Relaxed point defects in Be2ZnS3 (Cmc21)

Each is one defect in a periodic cell, named by the atoms that it adds and removes. Nearby atoms may have rearranged, and its site needn't be the most stable one. Unless it was free, the lattice is the bulk crystal's, which may come from another functional.

Be in place of one S atom (Be25S35Zn12, charge +1, atomic moments summing to 0.5 μB), loosely relaxed in r2SCAN+rVV10:
72
Lattice="-10.6326 0 0 -5.3163 9.2139 0 0 0 -11.6519" pbc="T T T"
Be -1.839 2.078 -11.645
Zn -10.679 5.083 -11.626
Be -7.109 5.135 -11.644
S -3.358 5.18 -9.554
S -1.839 2.075 -9.539
S -7.189 5.174 -9.526
S -12.544 8.261 -9.546
S -8.73 8.259 -9.548
S -5.335 1.903 -9.361
S -5.328 7.986 -9.361
S -10.573 4.905 -9.323
Zn -10.292 1.098 -9.202
Be -7.099 0.985 -8.793
Be -3.477 0.987 -8.763
Be -12.407 4.032 -8.763
Zn -5.27 4.145 -8.757
Be -14.156 7.124 -8.77
Be -7.134 7.143 -8.759
Zn -10.623 7.18 -8.761
Be -8.73 4.118 -8.678
Be -8.829 2.076 -7.811
S -7.282 1.022 -6.656
S -3.406 0.97 -6.64
S -12.553 4.034 -6.638
S -14.065 7.105 -6.645
S -7.246 7.096 -6.633
S -10.567 1.235 -6.468
S -8.784 4.053 -6.549
S -5.319 4.278 -6.446
S -10.656 7.368 -6.45
Zn -5.285 2.063 -5.851
Be -1.788 2.104 -5.86
Zn -5.331 8.175 -5.878
Zn -10.723 5.147 -5.794
Be -7.096 5.171 -5.812
Be -3.511 5.153 -5.839
Be -12.484 8.199 -5.848
Be -8.833 8.23 -5.839
Be -8.891 2.106 -5.607
S -1.898 2.114 -3.73
S -7.217 5.181 -3.704
S -3.407 5.195 -3.722
S -12.54 8.264 -3.732
S -8.732 8.268 -3.721
S -8.729 2.129 -3.596
S -5.329 8.026 -3.553
S -5.325 1.894 -3.547
S -10.645 4.971 -3.501
Zn -10.674 1.019 -2.927
Be -7.096 0.983 -2.92
Be -3.514 0.999 -2.939
Be -12.45 4.068 -2.923
Be -8.835 4.113 -2.894
Zn -5.305 4.134 -2.918
Be -14.152 7.141 -2.94
Be -7.137 7.143 -2.935
Zn -10.629 7.213 -2.911
S -7.209 0.932 -0.786
S -3.423 0.952 -0.814
S -12.544 4.004 -0.807
S -8.752 4.03 -0.759
S -14.05 7.089 -0.821
S -7.255 7.065 -0.815
S -10.656 1.127 -0.582
S -5.313 4.25 -0.609
S -10.641 7.314 -0.602
Be -8.866 2.03 -0.391
Zn -5.303 2.024 -0.01
Be -3.497 5.135 -0.018
Zn -5.341 8.056 -0.002
Be -12.451 8.185 -0.009
Be -8.832 8.21 -0.012

One Zn vacancy (Be48S72Zn23, charge -2), relaxed in r2SCAN+rVV10:
143
Lattice="10.6326 6.1426 -5.8259 10.6326 -6.1426 5.8259 0 -12.2851 -5.8259" pbc="T T T"
S 10.635 -7.265 -9.282
Be 8.898 -8.19 -8.764
Be 12.37 -8.19 -8.762
S 3.409 -11.334 -6.62
S 7.229 -11.334 -6.624
S 14.044 -11.329 -6.622
S 17.858 -11.334 -6.619
S 8.738 -8.259 -6.623
S 12.529 -8.26 -6.622
S 7.233 -5.191 -6.627
S 14.033 -5.191 -6.628
S 8.722 -2.124 -6.627
S 12.544 -2.124 -6.628
S 10.633 -4.937 -6.501
S 10.635 -11.11 -6.428
S 5.32 -8.039 -6.428
S 15.947 -8.036 -6.428
S 10.632 1.171 -6.43
Zn 10.634 -7.103 -5.887
Be 8.893 -4.099 -5.858
Be 12.373 -4.1 -5.858
Zn 5.313 -10.285 -5.822
Zn 15.962 -10.276 -5.812
Be 8.829 -10.194 -5.839
Be 12.442 -10.194 -5.836
Be 3.508 -7.144 -5.826
Be 7.141 -7.137 -5.846
Be 14.127 -7.136 -5.845
Be 17.76 -7.144 -5.826
Zn 15.935 -4.15 -5.838
Zn 5.332 -4.147 -5.837
Zn 10.633 -1.081 -5.838
Be 7.138 -1.009 -5.84
Be 14.129 -1.008 -5.842
Be 8.83 2.08 -5.829
Be 12.436 2.079 -5.828
Be 1.813 -10.211 -5.747
Be 19.456 -10.212 -5.746
Zn 10.633 5.113 -5.703
S 3.404 -13.241 -3.71
S 7.227 -13.234 -3.708
S 14.039 -13.232 -3.709
S 17.866 -13.239 -3.709
S 1.883 -10.181 -3.702
S 8.726 -10.158 -3.713
S 12.536 -10.161 -3.708
S 19.387 -10.181 -3.701
S 3.413 -7.086 -3.709
S 7.225 -7.091 -3.711
S 14.042 -7.089 -3.71
S 17.856 -7.086 -3.709
S 8.722 -4.018 -3.706
S 12.547 -4.018 -3.707
S 7.222 -0.954 -3.709
S 14.041 -0.948 -3.712
S 8.723 2.113 -3.71
S 12.545 2.114 -3.709
S 10.634 -13.454 -3.513
S 5.321 -10.4 -3.514
S 15.946 -10.396 -3.508
S 10.634 -7.319 -3.536
S 5.319 -4.239 -3.517
S 15.951 -4.237 -3.517
S 10.634 -1.173 -3.514
Zn 10.634 -5.076 -2.955
Be 8.824 -14.355 -2.907
Be 12.443 -14.356 -2.908
Zn 5.305 -14.277 -2.912
Zn 15.961 -14.273 -2.913
Be 3.438 -11.254 -2.95
Be 7.124 -11.278 -2.919
Be 14.142 -11.276 -2.919
Be 17.829 -11.252 -2.949
Zn 10.628 -11.207 -2.91
Be 1.81 -8.291 -2.949
Be 19.456 -8.291 -2.949
Zn 5.314 -8.161 -2.927
Be 8.834 -8.203 -2.927
Be 12.433 -8.203 -2.928
Zn 15.953 -8.154 -2.925
Be 3.511 -5.145 -2.924
Be 7.13 -5.139 -2.922
Be 14.139 -5.136 -2.922
Be 17.757 -5.145 -2.924
Be 8.827 -2.077 -2.921
Be 12.44 -2.077 -2.922
Zn 5.311 -1.995 -2.911
Zn 15.946 -1.994 -2.91
Be 7.131 1.001 -2.924
Be 14.139 1.005 -2.921
Zn 10.634 1.078 -2.917
S 8.721 -14.408 -0.795
S 12.544 -14.405 -0.796
S 7.227 -11.331 -0.795
S 14.041 -11.332 -0.795
S 8.728 -8.259 -0.797
S 12.541 -8.262 -0.798
S 3.409 -5.189 -0.798
S 7.227 -5.194 -0.795
S 14.042 -5.192 -0.795
S 17.859 -5.191 -0.799
S 1.889 -2.11 -0.785
S 8.726 -2.119 -0.794
S 12.543 -2.121 -0.795
S 19.377 -2.108 -0.785
S 10.635 -17.243 -0.589
S 10.634 -11.111 -0.598
S 5.316 -8.042 -0.604
S 15.949 -8.039 -0.605
S 10.632 -4.966 -0.616
S 5.316 -1.896 -0.6
S 15.949 -1.898 -0.599
Zn 10.631 -13.369 0.002
Be 8.825 -10.211 -0.002
Be 12.443 -10.213 -0.001
Zn 10.635 -7.205 -0.004
Be 7.122 -7.147 -0.004
Be 14.145 -7.145 -0.004
Zn 5.317 -4.143 -0.001
Be 8.83 -4.072 -0.003
Be 12.437 -4.074 -0.003
Zn 15.952 -4.144 0.001
Zn 10.635 -1.066 0
Be 3.497 -0.998 0.004
Be 7.124 -0.996 -0.003
Be 14.144 -0.992 -0.004
Be 17.769 -0.998 0.005
S 8.729 -10.159 2.119
S 12.537 -10.162 2.121
S 7.228 -7.093 2.12
S 14.034 -7.09 2.119
S 8.731 -4.021 2.118
S 12.537 -4.022 2.118
S 10.633 -13.472 2.306
S 10.634 -7.311 2.306
S 5.322 -4.244 2.312
S 15.949 -4.242 2.315
Zn 10.632 -11.249 2.904
Be 8.834 -8.21 2.927
Be 12.433 -8.213 2.927
Be 7.129 -5.14 2.92
Be 14.14 -5.138 2.92
Zn 10.634 -5.073 2.952

One Be vacancy (Be47S72Zn24, charge -2), relaxed in r2SCAN+rVV10:
143
Lattice="10.6326 6.1426 -5.8259 10.6326 -6.1426 5.8259 0 -12.2851 -5.8259" pbc="T T T"
S 10.635 -7.301 -9.343
Be 12.443 -8.191 -8.761
Zn 10.699 -5.026 -8.77
Be 8.842 -8.198 -8.749
S 3.407 -11.375 -6.656
S 7.212 -11.325 -6.612
S 14.03 -11.329 -6.623
S 17.816 -11.344 -6.628
S 8.73 -8.262 -6.621
S 12.543 -8.26 -6.622
S 7.227 -5.195 -6.619
S 14.046 -5.197 -6.591
S 8.73 -2.125 -6.621
S 12.542 -2.117 -6.591
S 10.629 -11.107 -6.428
S 5.316 -8.035 -6.425
S 15.95 -8.038 -6.422
S 10.631 -4.97 -6.421
S 10.632 1.167 -6.433
Be 19.474 -10.266 -5.864
Be 3.457 -7.149 -5.876
Zn 10.629 5.177 -5.85
Zn 5.21 -10.308 -5.848
Zn 15.941 -10.284 -5.826
Be 8.811 -10.217 -5.831
Be 12.433 -10.208 -5.829
Be 7.115 -7.152 -5.833
Zn 10.634 -7.209 -5.828
Be 17.776 -7.152 -5.839
Be 14.145 -7.14 -5.821
Zn 5.321 -4.138 -5.824
Be 8.833 -4.078 -5.83
Be 12.439 -4.075 -5.823
Zn 15.951 -4.143 -5.825
Zn 10.634 -1.072 -5.82
Be 7.132 -1.002 -5.829
Be 14.138 -0.999 -5.825
Be 8.83 2.079 -5.835
Be 12.436 2.087 -5.842
S 3.412 -13.225 -3.715
S 7.222 -13.233 -3.709
S 14.054 -13.221 -3.719
S 17.859 -13.235 -3.711
S 1.934 -10.152 -3.678
S 8.731 -10.165 -3.706
S 12.535 -10.162 -3.707
S 19.36 -10.173 -3.712
S 3.397 -7.089 -3.716
S 7.221 -7.096 -3.704
S 14.039 -7.092 -3.697
S 17.86 -7.094 -3.71
S 8.72 -4.017 -3.704
S 12.542 -4.019 -3.692
S 7.229 -0.942 -3.707
S 14.042 -0.943 -3.7
S 8.726 2.128 -3.71
S 12.538 2.126 -3.712
S 10.63 -13.46 -3.523
S 5.313 -10.398 -3.515
S 15.955 -10.379 -3.513
S 10.631 -7.311 -3.508
S 5.32 -4.241 -3.51
S 15.954 -4.244 -3.507
S 10.634 -1.169 -3.502
Be 8.824 -14.358 -2.91
Zn 5.307 -14.273 -2.912
Be 12.456 -14.335 -2.863
Zn 15.946 -14.287 -2.904
Be 7.114 -11.278 -2.923
Be 14.146 -11.278 -2.916
Be 17.774 -11.28 -2.921
Be 3.455 -11.248 -2.908
Zn 10.632 -11.233 -2.894
Be 1.82 -8.282 -2.907
Zn 5.292 -8.161 -2.937
Be 8.823 -8.215 -2.916
Be 12.436 -8.216 -2.911
Be 19.469 -8.229 -2.932
Zn 15.952 -8.138 -2.911
Be 3.507 -5.157 -2.926
Be 7.121 -5.147 -2.915
Zn 10.629 -5.065 -2.911
Be 14.143 -5.139 -2.905
Be 17.766 -5.145 -2.918
Be 8.822 -2.066 -2.91
Be 12.443 -2.069 -2.904
Zn 5.316 -1.99 -2.905
Zn 15.951 -1.996 -2.912
Be 7.122 1.012 -2.904
Be 14.138 1.012 -2.917
Zn 10.63 1.081 -2.912
S 8.727 -14.415 -0.795
S 12.575 -14.39 -0.831
S 7.225 -11.334 -0.795
S 14.056 -11.304 -0.801
S 8.731 -8.265 -0.792
S 12.532 -8.26 -0.794
S 3.407 -5.194 -0.796
S 7.23 -5.203 -0.793
S 14.041 -5.193 -0.788
S 17.862 -5.196 -0.796
S 1.895 -2.116 -0.794
S 8.728 -2.121 -0.792
S 12.543 -2.121 -0.788
S 19.36 -2.124 -0.791
S 10.618 -17.213 -0.571
S 10.63 -11.127 -0.588
S 5.313 -8.041 -0.607
S 15.956 -8.034 -0.601
S 10.633 -4.961 -0.602
S 5.332 -1.927 -0.598
S 15.944 -1.902 -0.606
Zn 10.713 -13.435 -0.029
Be 8.837 -10.222 -0.004
Be 12.436 -10.22 -0.009
Be 7.124 -7.153 -0.007
Zn 10.632 -7.198 0.014
Be 14.14 -7.149 0.001
Zn 5.319 -4.153 0.001
Be 8.825 -4.071 0.011
Be 12.441 -4.071 0.034
Zn 15.952 -4.144 0.003
Zn 10.634 -1.07 0.004
Be 3.521 -0.956 -0.05
Be 7.119 -0.994 -0.008
Be 14.144 -0.993 0.001
Be 17.759 -1.005 -0.01
S 8.73 -10.164 2.119
S 12.536 -10.169 2.116
S 7.226 -7.096 2.116
S 14.042 -7.107 2.106
S 8.728 -4.024 2.12
S 12.545 -4.021 2.126
S 10.64 -13.479 2.309
S 10.634 -7.307 2.315
S 5.314 -4.241 2.315
S 15.956 -4.244 2.303
Zn 10.634 -11.248 2.897
Be 8.836 -8.211 2.919
Be 12.436 -8.216 2.917
Be 7.126 -5.138 2.908
Be 14.154 -5.163 2.964
Zn 10.641 -5.056 3.012
